Relaxed crystal structures

SiSe (P21/c), relaxed in r2SCAN:
{"group": "P2_1/c", "cell": {"a": 7.597, "b": 3.978, "c": 6.998, "beta": 103.89}, "sites": [["Si", "4e", 0.0871, 0.2491, 0.2728], ["Se", "4e", 0.2862, 0.1751, 0.0745]]}
